Relaxed surfaces of ZrTa3N6 (P21/m)

Miller indices refer to the conventional cell with roughly a = 8.6 Å, b = 3.1 Å, c = 8.8 Å, beta = 107.9°. A slab's termination, or an adsorbate's site, needn't be the most stable one. Unless it was free, the lattice is the bulk crystal's, which may come from another functional.

A (30-1) slab (36 N, 18 Ta and 6 Zr atoms), relaxed in r2SCAN:
60
Lattice="3.0845 0 0 0 24.9293 0 0 0 23.1135" pbc="T T F"
N 0.76 3.75 7.708
N 2.302 6.647 7.663
N 2.302 16.576 7.707
N 2.302 0.898 7.879
N 2.302 12.509 7.896
N 0.76 9.63 8.197
Ta 0.76 5.66 8.455
Ta 0.76 11.594 8.533
Ta 2.302 2.783 8.574
Zr 0.76 15.514 8.555
N 0.76 22.906 8.581
N 0.76 20.078 8.67
Ta 2.302 8.4 8.797
Zr 2.302 18.347 8.841
Ta 0.76 0.039 8.907
Ta 2.302 21.554 8.867
N 0.76 7.315 9.75
N 2.302 4.731 9.762
N 0.76 1.97 9.905
N 0.76 17.098 9.93
N 2.302 14.68 10.123
N 2.302 24.586 10.401
N 0.76 11.89 10.501
N 2.302 9.271 10.728
N 2.302 21.622 10.819
N 2.302 18.918 10.996
Ta 0.76 13.937 11.341
Ta 2.302 16.844 11.407
Ta 0.76 20.133 11.403
Zr 0.76 23.379 11.494
Zr 2.302 1.573 11.584
Ta 2.302 4.819 11.675
Ta 0.76 8.108 11.671
Ta 2.302 11.015 11.736
N 0.76 6.033 12.082
N 0.76 3.33 12.259
N 0.76 15.681 12.349
N 2.302 13.062 12.577
N 0.76 0.365 12.677
N 0.76 10.272 12.955
N 2.302 7.853 13.148
N 2.302 22.982 13.172
N 2.302 17.637 13.328
N 0.76 20.221 13.315
Ta 0.76 3.398 14.211
Zr 0.76 6.604 14.236
Ta 2.302 24.913 14.171
Ta 0.76 16.552 14.281
N 2.302 4.874 14.408
N 2.302 2.046 14.497
Zr 2.302 9.437 14.522
Ta 2.302 13.358 14.545
Ta 0.76 22.168 14.504
Ta 2.302 19.292 14.623
N 2.302 15.322 14.881
N 0.76 12.442 15.182
N 0.76 24.054 15.199
N 0.76 8.375 15.37
N 0.76 18.304 15.414
N 2.302 21.202 15.37

A (30-1) slab with H added as an adsorbate (1 H, 72 N, 36 Ta and 12 Zr atoms), relaxed in r2SCAN with the first 60 atoms held:
121
Lattice="6.169 0 0 0 24.9293 0 0 0 23.1135" pbc="T T F"
N 2.302 6.647 6.413
N 5.387 6.647 6.413
N 0.76 3.75 6.458
N 3.844 3.75 6.458
N 2.302 16.576 6.457
N 5.387 16.576 6.457
N 2.302 0.898 6.629
N 5.387 0.898 6.629
N 2.302 12.509 6.646
N 5.387 12.509 6.646
N 0.76 9.63 6.947
N 3.844 9.63 6.947
Ta 0.76 5.66 7.205
Ta 3.844 5.66 7.205
Ta 2.302 2.783 7.324
Ta 5.387 2.783 7.324
Ta 0.76 11.594 7.283
Ta 3.844 11.594 7.283
Zr 0.76 15.514 7.305
Zr 3.844 15.514 7.305
N 0.76 22.906 7.331
N 3.844 22.906 7.331
N 0.76 20.078 7.42
N 3.844 20.078 7.42
Ta 2.302 8.4 7.547
Ta 5.387 8.4 7.547
Zr 2.302 18.347 7.591
Zr 5.387 18.347 7.591
Ta 2.302 21.554 7.617
Ta 5.387 21.554 7.617
Ta 0.76 0.039 7.657
Ta 3.844 0.039 7.657
N 2.302 4.731 8.512
N 5.387 4.731 8.512
N 0.76 7.315 8.5
N 3.844 7.315 8.5
N 0.76 1.97 8.655
N 3.844 1.97 8.655
N 0.76 17.098 8.68
N 3.844 17.098 8.68
N 2.302 14.68 8.873
N 5.387 14.68 8.873
N 2.302 24.586 9.151
N 5.387 24.586 9.151
N 0.76 11.89 9.251
N 3.844 11.89 9.251
N 2.302 9.271 9.478
N 5.387 9.271 9.478
N 2.302 21.622 9.569
N 5.387 21.622 9.569
N 2.302 18.918 9.746
N 5.387 18.918 9.746
Ta 0.76 13.937 10.091
Ta 3.844 13.937 10.091
Ta 2.302 16.844 10.157
Ta 5.387 16.844 10.157
Ta 0.76 20.133 10.153
Ta 3.844 20.133 10.153
Zr 0.76 23.379 10.244
Zr 3.844 23.379 10.244
Zr 2.302 1.574 10.336
Zr 5.387 1.574 10.335
Ta 2.304 4.808 10.422
Ta 5.385 4.808 10.421
Ta 0.76 8.113 10.413
Ta 3.844 8.098 10.413
Ta 2.3 11.026 10.494
Ta 5.388 11.026 10.493
N 0.76 6.043 10.846
N 3.844 6.031 10.842
N 0.76 3.328 11.008
N 3.844 3.335 11.012
N 0.76 15.682 11.098
N 3.844 15.683 11.098
N 2.302 13.061 11.332
N 5.387 13.061 11.332
N 0.76 0.364 11.427
N 3.844 0.364 11.427
N 0.76 10.249 11.704
N 3.844 10.304 11.734
N 2.301 7.854 11.904
N 5.388 7.854 11.903
N 2.302 22.977 11.922
N 5.386 22.976 11.922
N 2.302 17.636 12.077
N 5.386 17.636 12.077
N 0.76 20.217 12.064
N 3.844 20.217 12.064
Zr 0.76 6.508 12.947
Ta 2.302 24.916 12.929
Ta 5.386 24.916 12.928
Ta 0.76 3.383 12.962
Ta 3.844 3.409 12.967
Zr 3.845 6.609 13.004
Ta 0.76 16.552 13.029
Ta 3.844 16.551 13.029
N 2.3 4.876 13.176
N 5.389 4.876 13.177
Zr 2.339 9.471 13.19
Zr 5.35 9.472 13.189
Ta 0.76 22.169 13.248
Ta 3.844 22.169 13.248
N 2.305 2.035 13.258
N 5.384 2.035 13.259
Ta 2.301 13.359 13.3
Ta 5.387 13.359 13.3
Ta 2.302 19.293 13.375
Ta 5.387 19.293 13.375
N 2.302 15.324 13.633
N 5.387 15.324 13.633
N 0.76 12.441 13.937
N 3.844 12.451 13.943
N 0.76 24.054 13.949
N 3.844 24.052 13.949
N 3.845 8.391 14.128
N 2.302 21.199 14.118
N 5.386 21.199 14.118
N 0.76 8.391 14.231
N 0.76 18.303 14.164
N 3.844 18.304 14.164
H 0.759 8.153 15.221

A (30-1) slab with H added as an adsorbate (1 H, 72 N, 36 Ta and 12 Zr atoms), relaxed in r2SCAN with the first 60 atoms held:
121
Lattice="6.169 0 0 0 24.9293 0 0 0 23.1135" pbc="T T F"
N 2.302 6.647 6.413
N 5.387 6.647 6.413
N 0.76 3.75 6.458
N 3.844 3.75 6.458
N 2.302 16.576 6.457
N 5.387 16.576 6.457
N 2.302 0.898 6.629
N 5.387 0.898 6.629
N 2.302 12.509 6.646
N 5.387 12.509 6.646
N 0.76 9.63 6.947
N 3.844 9.63 6.947
Ta 0.76 5.66 7.205
Ta 3.844 5.66 7.205
Ta 2.302 2.783 7.324
Ta 5.387 2.783 7.324
Ta 0.76 11.594 7.283
Ta 3.844 11.594 7.283
Zr 0.76 15.514 7.305
Zr 3.844 15.514 7.305
N 0.76 22.906 7.331
N 3.844 22.906 7.331
N 0.76 20.078 7.42
N 3.844 20.078 7.42
Ta 2.302 8.4 7.547
Ta 5.387 8.4 7.547
Zr 2.302 18.347 7.591
Zr 5.387 18.347 7.591
Ta 2.302 21.554 7.617
Ta 5.387 21.554 7.617
Ta 0.76 0.039 7.657
Ta 3.844 0.039 7.657
N 2.302 4.731 8.512
N 5.387 4.731 8.512
N 0.76 7.315 8.5
N 3.844 7.315 8.5
N 0.76 1.97 8.655
N 3.844 1.97 8.655
N 0.76 17.098 8.68
N 3.844 17.098 8.68
N 2.302 14.68 8.873
N 5.387 14.68 8.873
N 2.302 24.586 9.151
N 5.387 24.586 9.151
N 0.76 11.89 9.251
N 3.844 11.89 9.251
N 2.302 9.271 9.478
N 5.387 9.271 9.478
N 2.302 21.622 9.569
N 5.387 21.622 9.569
N 2.302 18.918 9.746
N 5.387 18.918 9.746
Ta 0.76 13.937 10.091
Ta 3.844 13.937 10.091
Ta 2.302 16.844 10.157
Ta 5.387 16.844 10.157
Ta 0.76 20.133 10.153
Ta 3.844 20.133 10.153
Zr 0.76 23.379 10.244
Zr 3.844 23.379 10.244
Zr 2.289 1.594 10.351
Zr 5.4 1.594 10.351
Ta 2.273 4.785 10.442
Ta 5.415 4.785 10.442
Ta 0.76 8.115 10.419
Ta 3.844 8.098 10.4
Ta 2.303 11.017 10.488
Ta 5.385 11.017 10.488
N 0.76 6.048 10.807
N 3.844 6.036 10.78
N 0.76 3.346 10.967
N 3.844 3.302 10.992
N 0.76 15.677 11.097
N 3.844 15.677 11.097
N 2.302 13.058 11.329
N 5.386 13.058 11.329
N 0.76 0.352 11.427
N 3.844 0.353 11.432
N 0.76 10.273 11.697
N 3.844 10.283 11.703
N 2.303 7.854 11.876
N 5.385 7.854 11.876
N 2.303 22.969 11.923
N 5.386 22.969 11.923
N 2.302 17.628 12.077
N 5.386 17.628 12.077
N 0.76 20.206 12.064
N 3.844 20.207 12.065
Ta 3.844 3.45 12.929
Zr 3.844 6.594 12.93
Ta 2.307 24.89 12.921
Ta 5.382 24.89 12.921
N 2.349 4.87 13.025
N 5.34 4.87 13.025
Zr 0.76 6.561 12.957
Ta 0.76 16.542 13.03
Ta 3.844 16.542 13.03
N 2.308 2.022 13.233
N 5.38 2.022 13.233
Ta 0.76 3.278 13.188
Zr 2.301 9.42 13.275
Zr 5.387 9.42 13.275
Ta 2.302 13.347 13.298
Ta 5.387 13.347 13.298
Ta 0.76 22.155 13.253
Ta 3.844 22.151 13.252
Ta 2.302 19.281 13.376
Ta 5.387 19.281 13.376
N 2.302 15.313 13.628
N 5.387 15.313 13.628
N 0.76 12.429 13.932
N 3.844 12.434 13.934
N 0.76 24.031 13.948
N 3.844 24.034 13.951
N 0.76 8.347 14.093
N 3.844 8.366 14.098
N 2.302 21.186 14.12
N 5.386 21.186 14.12
N 0.76 18.291 14.165
N 3.844 18.291 14.165
H 0.76 3.881 14.886

A (30-1) slab with OH added as an adsorbate (1 H, 72 N, 1 O, 36 Ta and 12 Zr atoms), relaxed in r2SCAN with the first 60 atoms held:
122
Lattice="6.169 0 0 0 24.9293 0 0 0 23.1135" pbc="T T F"
N 2.302 6.647 6.413
N 5.387 6.647 6.413
N 0.76 3.75 6.458
N 3.844 3.75 6.458
N 2.302 16.576 6.457
N 5.387 16.576 6.457
N 2.302 0.898 6.629
N 5.387 0.898 6.629
N 2.302 12.509 6.646
N 5.387 12.509 6.646
N 0.76 9.63 6.947
N 3.844 9.63 6.947
Ta 0.76 5.66 7.205
Ta 3.844 5.66 7.205
Ta 2.302 2.783 7.324
Ta 5.387 2.783 7.324
Ta 0.76 11.594 7.283
Ta 3.844 11.594 7.283
Zr 0.76 15.514 7.305
Zr 3.844 15.514 7.305
N 0.76 22.906 7.331
N 3.844 22.906 7.331
N 0.76 20.078 7.42
N 3.844 20.078 7.42
Ta 2.302 8.4 7.547
Ta 5.387 8.4 7.547
Zr 2.302 18.347 7.591
Zr 5.387 18.347 7.591
Ta 2.302 21.554 7.617
Ta 5.387 21.554 7.617
Ta 0.76 0.039 7.657
Ta 3.844 0.039 7.657
N 2.302 4.731 8.512
N 5.387 4.731 8.512
N 0.76 7.315 8.5
N 3.844 7.315 8.5
N 0.76 1.97 8.655
N 3.844 1.97 8.655
N 0.76 17.098 8.68
N 3.844 17.098 8.68
N 2.302 14.68 8.873
N 5.387 14.68 8.873
N 2.302 24.586 9.151
N 5.387 24.586 9.151
N 0.76 11.89 9.251
N 3.844 11.89 9.251
N 2.302 9.271 9.478
N 5.387 9.271 9.478
N 2.302 21.622 9.569
N 5.387 21.622 9.569
N 2.302 18.918 9.746
N 5.387 18.918 9.746
Ta 0.76 13.937 10.091
Ta 3.844 13.937 10.091
Ta 2.302 16.844 10.157
Ta 5.387 16.844 10.157
Ta 0.76 20.133 10.153
Ta 3.844 20.133 10.153
Zr 0.76 23.379 10.244
Zr 3.844 23.379 10.244
Zr 5.387 1.578 10.306
Zr 2.302 1.584 10.35
Ta 2.302 4.839 10.426
Ta 0.764 8.113 10.448
Ta 3.84 8.113 10.448
Ta 5.386 11.017 10.448
Ta 5.386 4.882 10.469
Ta 2.302 11.014 10.467
N 0.778 6.072 10.87
N 3.825 6.072 10.87
N 0.789 3.326 10.954
N 3.815 3.326 10.954
N 0.76 15.677 11.096
N 3.845 15.677 11.096
N 2.302 13.065 11.329
N 5.387 13.067 11.327
N 0.746 0.356 11.416
N 3.857 0.356 11.416
N 0.759 10.319 11.647
N 3.844 10.319 11.647
N 5.386 7.914 11.949
N 2.302 22.979 11.919
N 5.386 22.971 11.924
N 2.302 7.899 11.956
N 2.302 17.623 12.08
N 5.387 17.624 12.08
N 0.759 20.206 12.064
N 3.844 20.206 12.064
N 5.386 4.78 12.827
Ta 0.759 3.395 12.903
Ta 3.843 3.395 12.903
Ta 2.302 24.897 12.914
Ta 5.386 24.923 12.907
Ta 0.76 16.537 13.029
Ta 3.844 16.537 13.029
N 2.302 2.027 13.143
Zr 0.715 6.66 13.091
Zr 3.889 6.66 13.091
N 5.386 2.053 13.247
N 2.302 4.865 13.187
Zr 2.302 9.549 13.307
Zr 5.386 9.594 13.31
Ta 2.302 13.328 13.289
Ta 5.387 13.334 13.286
Ta 0.756 22.167 13.253
Ta 3.847 22.167 13.253
Ta 2.302 19.286 13.376
Ta 5.387 19.284 13.376
N 2.302 15.294 13.623
N 5.387 15.298 13.626
N 0.758 12.377 13.89
N 3.847 12.377 13.89
N 0.759 24.05 13.943
N 3.845 24.05 13.943
N 0.752 8.582 14.142
N 3.851 8.582 14.142
N 2.302 21.192 14.115
N 5.386 21.192 14.119
N 0.76 18.29 14.163
N 3.844 18.29 14.163
O 5.386 6.389 14.673
H 5.386 7.182 15.227

A (30-1) slab with OH added as an adsorbate (1 H, 72 N, 1 O, 36 Ta and 12 Zr atoms), relaxed in r2SCAN with the first 60 atoms held:
122
Lattice="6.169 0 0 0 24.9293 0 0 0 23.1135" pbc="T T F"
N 2.302 6.647 6.413
N 5.387 6.647 6.413
N 0.76 3.75 6.458
N 3.844 3.75 6.458
N 2.302 16.576 6.457
N 5.387 16.576 6.457
N 2.302 0.898 6.629
N 5.387 0.898 6.629
N 2.302 12.509 6.646
N 5.387 12.509 6.646
N 0.76 9.63 6.947
N 3.844 9.63 6.947
Ta 0.76 5.66 7.205
Ta 3.844 5.66 7.205
Ta 2.302 2.783 7.324
Ta 5.387 2.783 7.324
Ta 0.76 11.594 7.283
Ta 3.844 11.594 7.283
Zr 0.76 15.514 7.305
Zr 3.844 15.514 7.305
N 0.76 22.906 7.331
N 3.844 22.906 7.331
N 0.76 20.078 7.42
N 3.844 20.078 7.42
Ta 2.302 8.4 7.547
Ta 5.387 8.4 7.547
Zr 2.302 18.347 7.591
Zr 5.387 18.347 7.591
Ta 2.302 21.554 7.617
Ta 5.387 21.554 7.617
Ta 0.76 0.039 7.657
Ta 3.844 0.039 7.657
N 2.302 4.731 8.512
N 5.387 4.731 8.512
N 0.76 7.315 8.5
N 3.844 7.315 8.5
N 0.76 1.97 8.655
N 3.844 1.97 8.655
N 0.76 17.098 8.68
N 3.844 17.098 8.68
N 2.302 14.68 8.873
N 5.387 14.68 8.873
N 2.302 24.586 9.151
N 5.387 24.586 9.151
N 0.76 11.89 9.251
N 3.844 11.89 9.251
N 2.302 9.271 9.478
N 5.387 9.271 9.478
N 2.302 21.622 9.569
N 5.387 21.622 9.569
N 2.302 18.918 9.746
N 5.387 18.918 9.746
Ta 0.76 13.937 10.091
Ta 3.844 13.937 10.091
Ta 2.302 16.844 10.157
Ta 5.387 16.844 10.157
Ta 0.76 20.133 10.153
Ta 3.844 20.133 10.153
Zr 0.76 23.379 10.244
Zr 3.844 23.379 10.244
Zr 2.288 1.608 10.37
Zr 5.401 1.607 10.369
Ta 2.264 4.781 10.434
Ta 5.424 4.782 10.434
Ta 0.76 8.119 10.419
Ta 3.844 8.093 10.402
Ta 2.303 11.02 10.488
Ta 5.385 11.02 10.488
N 3.843 6.028 10.805
N 0.76 6.056 10.81
N 0.759 3.348 11
N 3.845 3.317 10.971
N 0.76 15.678 11.097
N 3.844 15.678 11.097
N 2.302 13.059 11.33
N 5.386 13.059 11.33
N 0.759 0.346 11.415
N 3.845 0.329 11.408
N 0.76 10.279 11.698
N 3.844 10.29 11.705
N 2.305 7.864 11.877
N 5.383 7.864 11.877
N 2.3 22.966 11.924
N 5.388 22.965 11.924
N 2.302 17.632 12.077
N 5.386 17.632 12.077
N 0.76 20.213 12.065
N 3.844 20.216 12.065
Ta 3.846 3.374 12.911
Zr 3.844 6.578 12.942
Ta 2.305 24.904 12.907
Ta 5.385 24.905 12.909
Zr 0.759 6.598 12.965
Ta 0.76 16.548 13.03
Ta 3.844 16.548 13.03
N 2.327 2.022 13.116
N 5.362 2.021 13.123
N 2.32 4.882 13.089
N 5.369 4.883 13.083
Ta 0.76 22.166 13.25
Ta 0.763 3.438 13.273
Zr 2.305 9.431 13.274
Zr 5.383 9.431 13.274
Ta 2.302 13.353 13.299
Ta 5.387 13.353 13.299
Ta 3.845 22.161 13.253
Ta 2.302 19.29 13.376
Ta 5.387 19.29 13.376
N 2.302 15.318 13.629
N 5.387 15.318 13.629
N 0.76 12.437 13.935
N 3.844 12.438 13.936
N 0.76 24.053 13.942
N 3.845 24.052 13.943
N 0.759 8.37 14.103
N 3.844 8.366 14.099
N 2.302 21.193 14.123
N 5.387 21.193 14.123
N 0.76 18.298 14.164
N 3.844 18.299 14.164
O 0.758 3.422 15.177
H 0.706 2.779 15.883
